Relaxed surfaces of TeSe2Ca3 (Immm)

Miller indices refer to the conventional cell with roughly a = 4.3 Å, b = 12.9 Å, c = 6.1 Å. A slab's termination, or an adsorbate's site, needn't be the most stable one. Unless it was free, the lattice is the bulk crystal's, which may come from another functional.

A (001) slab (15 Ca, 10 Se and 5 Te atoms), relaxed in r2SCAN+rVV10:
30
Lattice="4.2714 0 0 0 12.8583 0 0 0 27.1833" pbc="T T F"
Te 2.136 6.429 7.307
Se 2.136 2.099 7.544
Se 2.136 10.759 7.544
Ca 0 0 7.557
Ca 0 4.142 7.651
Ca 0 8.716 7.651
Ca 2.136 6.429 10.475
Te 0 0 10.571
Ca 2.136 2.269 10.559
Se 0 4.313 10.571
Se 0 8.546 10.571
Ca 2.136 10.589 10.559
Ca 0 0 13.592
Se 2.136 2.128 13.592
Ca 0 4.156 13.592
Te 2.136 6.429 13.592
Ca 0 8.702 13.592
Se 2.136 10.73 13.592
Te 0 0 16.613
Ca 2.136 2.269 16.625
Se 0 4.313 16.613
Se 0 8.546 16.613
Ca 2.136 10.589 16.625
Ca 2.136 6.429 16.709
Ca 0 4.142 19.532
Ca 0 8.716 19.532
Ca 0 0 19.626
Se 2.136 2.099 19.639
Se 2.136 10.759 19.639
Te 2.136 6.429 19.877

A (130) slab (15 Ca, 10 Se and 5 Te atoms), relaxed in r2SCAN+rVV10:
30
Lattice="6.0817 0 0 -3.0408 9.0766 0 0 0 27.3245" pbc="T T F"
Te 0 6.047 7.364
Ca 0 2.896 7.617
Se 3.041 2.998 7.64
Se 3.041 9.046 7.618
Ca 3.041 6.005 7.736
Ca 3.041 0.092 7.765
Ca 3.041 8.974 10.533
Ca 3.041 2.997 10.636
Se 3.041 6.023 10.629
Te 0 3.032 10.671
Ca 0 6.144 10.655
Se 0 9.068 10.659
Ca 3.041 5.941 13.549
Se 0 6.069 13.643
Te 0 0 13.662
Ca 3.041 0 13.662
Se 3.041 3.007 13.682
Ca 0 3.135 13.775
Se 3.041 0.008 16.665
Ca 3.041 2.932 16.67
Se 0 3.054 16.696
Te 3.041 6.045 16.654
Ca 0 6.08 16.688
Ca 0 0.103 16.792
Ca 0 3.072 19.588
Ca 0 8.985 19.56
Se 0 0.031 19.707
Se 0 6.079 19.685
Ca 3.041 6.18 19.708
Te 3.041 3.03 19.96
